Relaxed point defects in Cu2GeS3 (Cc)

Each is one defect in a periodic cell, named by the atoms that it adds and removes. Nearby atoms may have rearranged, and its site needn't be the most stable one. Unless it was free, the lattice is the bulk crystal's, which may come from another functional.

One interstitial Be atom (BeCu16Ge8S24), loosely relaxed in r2SCAN:
49
Lattice="-5.3153 -5.6061 6.089 5.3153 -5.6061 -6.089 7.5296 -5.6061 6.0921" pbc="T T T"
Cu 4.205 -6.604 -3.03
S 3.229 -8.494 -2.263
S 6.38 -6.549 -2.263
S 3.282 -4.671 -2.312
Cu 6.456 -10.311 -0.026
Cu 3.21 -8.487 0.05
Cu 9.636 -8.447 0.015
Ge 6.48 -6.71 0.049
Cu 3.197 -4.562 -0.011
Cu 0.149 -2.78 -0.009
Ge 0.137 -6.593 0.115
S 2.429 -2.504 0.63
S 8.63 -10.324 0.767
S 5.389 -8.487 0.786
S 2.249 -6.515 0.766
S 5.366 -4.803 0.808
S 1.952 -10.137 1.007
Cu -0.956 -8.483 2.915
Cu 2.002 -2.789 2.898
Ge -1.046 -4.704 3.012
Cu 8.622 -14.019 3.065
Ge 8.693 -10.218 3.143
Cu 5.419 -8.417 3.072
Cu 2.111 -6.581 3.059
Ge 5.498 -4.78 3.137
Ge 2.162 -10.171 3.221
Cu 5.423 -12.14 3.296
S -2.137 -6.63 3.387
S 4.302 -14.128 3.674
S 4.322 -10.261 3.807
S 7.579 -8.42 3.801
S 1.078 -4.686 3.765
S 7.609 -12.157 3.878
S 1.065 -8.388 3.948
S 4.298 -6.608 3.862
Ge -1.726 -5.883 5.824
Cu 7.44 -15.928 6.056
Cu 4.367 -10.309 6.088
Cu 1.125 -8.56 6.221
Ge 4.414 -6.675 6.221
S 6.49 -14.008 6.723
S 3.28 -12.188 6.739
S 6.565 -10.231 6.777
S 3.332 -8.479 6.882
S 6.537 -6.594 6.854
S 0.312 -6.663 7.089
Be -1.188 -7.845 7.767
Cu 3.193 -12.169 9.007
S 2.289 -10.311 9.872

One interstitial Be atom (BeCu16Ge8S24, charge +1, atomic moments summing to 0.8 μB), relaxed in r2SCAN:
49
Lattice="-5.3153 -5.6061 6.089 5.3153 -5.6061 -6.089 7.5296 -5.6061 6.0921" pbc="T T T"
Cu 7.42 -8.408 -2.993
Cu 4.219 -6.581 -3.031
S 3.243 -8.47 -2.263
S 6.392 -6.538 -2.258
S 3.294 -4.65 -2.311
Cu 6.438 -10.277 0.009
Cu 3.229 -8.428 0.025
Cu 9.627 -8.439 0.045
Cu 3.22 -4.631 -0.021
Ge 6.501 -6.685 0.059
Ge 0.102 -6.583 0.085
S 2.327 -2.668 0.744
S 8.604 -10.312 0.778
S 5.383 -8.447 0.787
S 2.212 -6.524 0.752
S 5.38 -4.773 0.826
S 2.053 -10.137 0.951
Cu -0.931 -8.479 2.891
Cu 2.132 -6.569 3.041
Ge -0.986 -4.646 3.047
Cu 8.638 -14.001 3.056
Cu 5.42 -12.1 3.142
Ge 8.701 -10.209 3.144
Cu 5.445 -8.398 3.072
Ge 2.211 -10.182 3.218
Ge 5.544 -4.795 3.157
S -2.05 -6.617 3.442
S 4.385 -14.105 3.695
S 7.591 -12.141 3.831
S 4.36 -10.248 3.807
S 7.611 -8.39 3.786
S 1.113 -4.699 3.809
S 1.099 -8.395 3.896
S 4.307 -6.601 3.857
Ge -2.082 -6.267 5.893
Cu 7.568 -8.405 6.044
Cu 7.513 -15.92 6.068
Cu 4.336 -10.261 6.093
Cu 1.091 -8.507 6.168
Ge 4.41 -6.644 6.219
S 6.494 -14.021 6.713
S 3.302 -12.164 6.745
S 6.525 -10.238 6.806
S 3.283 -8.43 6.872
S 0.066 -6.619 6.897
S 6.538 -6.574 6.855
Be -1.201 -7.987 7.799
Cu 3.28 -12.147 9.015
S 2.339 -10.303 9.878

One interstitial Zn atom (Cu16Ge8S24Zn, charge +2), relaxed in r2SCAN:
49
Lattice="-5.3153 -5.6061 6.089 5.3153 -5.6061 -6.089 7.5296 -5.6061 6.0921" pbc="T T T"
Cu 7.526 -8.339 -3.038
Cu 4.304 -6.545 -2.931
S 3.32 -4.627 -2.275
S 3.241 -8.401 -2.239
S 6.46 -6.516 -2.198
Zn 0.801 -1.582 -0.556
Cu 0.083 -10.37 0.031
Cu 6.495 -10.171 0.017
Cu 3.272 -8.373 0.039
Cu 3.234 -4.621 0.005
Ge 0.143 -6.661 0.149
Ge 6.522 -6.575 0.164
S 2.244 -10.246 0.832
S 8.636 -10.205 0.84
S 5.408 -8.371 0.815
S 2.251 -6.503 0.776
S 5.396 -4.649 0.83
S 2.325 -2.664 0.759
Cu 8.637 -13.979 3.085
Cu 5.41 -12.134 3.072
Cu -0.991 -8.36 3.052
Cu 5.3 -8.342 3.103
Cu 2.136 -6.509 3.055
Ge 8.74 -10.303 3.18
Ge 2.237 -10.194 3.202
Ge -0.918 -4.563 3.203
Ge 5.448 -4.579 3.169
S 7.525 -8.447 3.707
S 4.354 -13.981 3.824
S 4.372 -10.271 3.81
S 1.146 -8.379 3.839
S 1.202 -4.599 3.818
S 7.555 -12.152 3.888
S -1.997 -6.505 3.913
S 4.292 -6.483 3.862
Cu 6.379 -8.677 5.685
Cu 4.411 -13.984 6.106
Cu 4.298 -10.246 6.092
Cu 1.166 -8.44 6.106
Ge 4.299 -6.544 6.186
Ge -1.774 -6.475 6.268
S 6.564 -14.079 6.875
S 3.343 -12.142 6.884
S 3.299 -8.392 6.896
S 6.446 -6.623 6.903
S 0.307 -6.5 6.891
S 6.449 -10.449 6.985
Cu 3.334 -12.11 9.191
S 2.273 -10.242 9.907

One interstitial Zn atom (Cu16Ge8S24Zn), loosely relaxed in r2SCAN:
49
Lattice="-5.3153 -5.6061 6.089 5.3153 -5.6061 -6.089 7.5296 -5.6061 6.0921" pbc="T T T"
Cu 4.174 -6.484 -3.161
Cu 7.452 -8.305 -3.116
S 6.315 -6.408 -2.449
S 3.218 -8.354 -2.32
S 3.247 -4.611 -2.342
Ge 7.136 -7.836 -0.457
Cu 0.071 -10.277 -0.062
Cu 3.254 -8.371 -0.057
Cu 3.133 -4.666 -0.087
Cu 6.317 -10.218 0.025
Cu 9.779 -8.535 0.035
Cu 0.061 -2.768 0.008
Ge 0.099 -6.561 0.13
S 2.206 -10.22 0.747
S 2.222 -6.532 0.746
S 2.22 -2.767 0.712
S 8.58 -10.307 0.838
S 5.308 -8.325 0.855
S 5.249 -4.581 0.897
Cu 2.129 -6.53 3.035
Cu 8.585 -13.911 3.075
Cu 5.35 -12.076 3.076
Ge 2.178 -10.205 3.105
Cu 5.348 -8.385 3.097
Cu -1.018 -8.332 3.055
Ge 8.642 -10.181 3.19
Ge -0.99 -4.57 3.161
Ge 5.313 -4.526 3.164
S 4.29 -10.238 3.839
S 1.12 -8.385 3.836
S 7.502 -8.394 3.83
S 4.284 -6.513 3.828
S 1.138 -4.631 3.774
S 4.3 -13.924 3.856
S 7.507 -12.088 3.876
S -2.061 -6.496 3.916
Cu 4.349 -10.194 6.144
Cu 1.126 -8.409 6.108
Ge 4.406 -6.553 6.151
Ge -1.985 -6.542 6.24
S 6.527 -6.505 6.764
S 6.613 -14.031 6.862
S 6.563 -10.214 6.909
S 3.292 -8.337 6.873
S 0.123 -6.526 6.888
S 3.779 -12.186 7.075
Zn 1.996 -10.946 7.123
Cu 3.279 -12.132 9.314
S 2.189 -10.202 9.806

One interstitial Zn atom (Cu16Ge8S24Zn, charge +1, atomic moments summing to 0.8 μB), relaxed in r2SCAN:
49
Lattice="-5.3153 -5.6061 6.089 5.3153 -5.6061 -6.089 7.5296 -5.6061 6.0921" pbc="T T T"
Cu 7.556 -8.331 -2.983
Cu 4.278 -6.603 -3.047
S 3.257 -4.659 -2.498
S 3.236 -8.422 -2.25
S 6.436 -6.529 -2.297
Cu 3.29 -4.766 -0.321
Cu -0.009 -10.291 0.045
Cu 6.429 -10.268 0.04
Cu 3.278 -8.472 0.027
Cu 0.001 -2.867 0.018
Ge 0.04 -6.581 0.108
Ge 6.511 -6.587 0.059
Cu 9.648 -8.396 0.166
S 2.219 -6.568 0.709
S 2.199 -2.811 0.708
S 2.173 -10.301 0.802
S 8.58 -10.305 0.813
S 5.418 -8.387 0.778
Zn 3.229 -4.652 2.04
Cu -1.036 -8.326 3.039
Cu 8.599 -14.004 3.13
Cu 5.366 -12.136 3.06
Ge 2.27 -10.226 3.146
Ge 8.62 -10.215 3.132
Cu 5.418 -8.37 3.062
Cu 2.23 -6.596 3.142
Ge -0.996 -4.62 3.16
Ge 5.414 -4.575 3.275
S 4.379 -10.238 3.812
S 1.124 -8.428 3.752
S 7.555 -8.413 3.84
S 1.152 -4.658 3.813
S 7.537 -12.14 3.863
S -2.115 -6.533 3.86
S 4.343 -13.901 3.996
S 4.349 -6.606 4.028
Cu 1.213 -8.361 6.021
Cu 4.294 -10.276 6.1
Ge -1.969 -6.576 6.201
Ge 4.401 -6.666 6.318
S 0.138 -10.262 6.596
S 6.522 -14.012 6.865
S 3.282 -12.129 6.899
S 6.462 -10.284 6.91
S 0.139 -6.567 6.857
S 6.55 -6.59 6.86
S 3.27 -8.449 6.952
Cu 3.218 -12.128 9.187
S 2.244 -10.249 9.952
